Relaxed surfaces of CuGaSTe (Cc)

Miller indices refer to the conventional cell with roughly a = 8.0 Å, b = 8.0 Å, c = 6.9 Å, beta = 125.5°. A slab's termination, or an adsorbate's site, needn't be the most stable one. Unless it was free, the lattice is the bulk crystal's, which may come from another functional.

A (010) slab (6 Cu, 6 Ga, 6 S and 6 Te atoms), relaxed in r2SCAN:
24
Lattice="6.8535 0 0 2.263 6.5778 0 0 0 24.5579" pbc="T T F"
Te 4.521 0.783 7.08
S 2.225 4.274 7.059
Ga 4.009 3.231 7.741
Cu 2.189 6.327 7.888
Cu 1.421 3.218 8.9
Ga 3.413 0.098 9.343
S 1.212 0.928 9.276
Te 5.828 4.061 9.36
Ga 6.828 0.187 11.141
S 4.594 0.854 11.236
Te 2.35 4.139 11.217
Cu 4.729 3.144 11.52
Cu 5.86 6.433 13.038
Te 1.219 0.85 13.341
S 5.726 4.143 13.322
Ga 7.96 3.476 13.416
Te 4.697 0.772 15.198
Ga 4.544 3.387 15.215
S 2.344 4.217 15.282
Cu 2.552 6.507 15.658
Cu 1.058 3.039 16.67
Ga 5.14 6.52 16.817
S 1.094 0.985 17.499
Te 5.653 4.072 17.478

A (010) slab (6 Cu, 6 Ga, 6 S and 6 Te atoms), relaxed in r2SCAN:
24
Lattice="6.8535 0 0 2.263 6.5778 0 0 0 24.7196" pbc="T T F"
Te 1.077 0.838 6.905
S 5.714 4.119 7.49
Cu 5.293 6.269 7.905
Ga 7.688 3.084 8.02
Cu 0.36 0.066 9.278
Ga 4.48 3.422 9.286
S 2.32 4.262 9.296
Te 4.697 0.828 9.393
Cu 1.254 3.185 11.026
S 1.237 0.878 11.27
Te 5.739 4.111 11.486
Ga 3.449 0.162 11.573
Ga 6.876 0.162 13.146
Te 2.312 4.111 13.234
S 4.664 0.878 13.45
Cu 4.681 3.185 13.694
Te 1.271 0.828 15.326
Cu 3.787 0.066 15.442
Ga 7.906 3.422 15.434
S 5.747 4.262 15.424
Ga 4.261 3.084 16.699
Cu 8.72 6.269 16.815
S 2.287 4.119 17.23
Te 4.504 0.838 17.815

A (11-1) slab (6 Cu, 6 Ga, 6 S and 6 Te atoms), relaxed in r2SCAN with the first 10 atoms held:
24
Lattice="5.6731 0 0 2.7753 6.3239 0 0 0 28.549" pbc="T T F"
Cu 6.331 4.009 11.335
Te 7.735 6.023 12.172
Ga 3.336 1.635 12.867
Te 4.999 3.543 13.495
Ga 3.495 5.534 14.295
S 2.117 1.03 14.761
Cu 6.667 2.936 15.386
S 7.763 4.843 16.024
Cu 3.558 0.286 16.377
Te 4.962 2.3 17.214
Te 2.018 3.359 7.12
Te 5.075 0.953 8.267
Ga 6.53 5.108 8.514
Ga 3.497 2.821 9.175
S 4.767 4.725 9.838
Cu 0.915 0.405 10.296
S 2.1 2.235 10.969
Ga 3.358 4.245 17.901
Te 4.997 6.153 18.596
Ga 6.306 1.795 19.398
S 2.058 3.669 19.783
Cu 6.973 5.783 20.187
Cu 3.617 2.473 20.663
S 5.19 1.151 21.245

A (20-1) slab (6 Cu, 6 Ga, 6 S and 6 Te atoms), relaxed in r2SCAN with the first 8 atoms held:
24
Lattice="6.9061 0 0 -2.2437 6.5314 0 0 0 24.6348" pbc="T T F"
Cu 0.826 5.836 11.14
Te 0.712 3.25 11.305
S 3.013 6.479 11.363
Ga 5.202 2.285 11.49
Cu 4.056 5.469 13.145
Te -0.442 6.417 13.31
S 4.158 3.192 13.368
Ga 1.93 2.484 13.495
S 0.713 3.343 7.146
Te 3.104 6.487 7.189
Cu 5.835 2.342 7.866
Ga 0.897 5.359 7.997
Cu 1.576 2.352 9
S 1.778 0.056 9.355
Te 4.032 3.194 9.354
Ga 4.221 5.803 9.462
Te 5.344 0.022 15.274
Cu 5.289 2.688 15.383
S 0.7 3.176 15.369
Ga 0.751 5.498 15.474
Cu 2.073 2.037 16.746
Ga 4.613 5.227 16.864
S -0.364 6.353 17.279
Te 4.22 2.939 17.75

A (110) slab (6 Cu, 6 Ga, 6 S and 6 Te atoms), relaxed in r2SCAN with the first 10 atoms held:
24
Lattice="5.6731 0 0 2.7728 6.2675 0 0 0 28.9478" pbc="T T F"
Cu 3.764 5.945 11.643
Te 2.059 4.097 12.217
Ga 3.492 2.098 13.085
S 2.087 0.297 13.556
Ga 6.109 4.687 14.187
S 4.89 2.804 14.826
Cu 0.658 1.062 15.187
Te 7.772 5.316 16.095
Cu 3.767 3.434 16.731
Te 2.061 1.586 17.304
Te 4.885 0.25 7.044
S 2.095 2.792 8.39
Ga 3.102 4.79 8.513
Ga 3.371 0.963 9.021
S 4.935 5.309 9.77
Cu 6.39 3.545 10.05
Te 4.996 1.561 10.993
Ga 6.254 5.85 18.154
S 4.882 4.03 18.653
Ga 6.227 2.217 19.37
S 4.984 0.223 19.842
Cu 3.162 4.429 20.024
Cu 3.489 1.378 20.857
Te 1.77 2.93 21.541
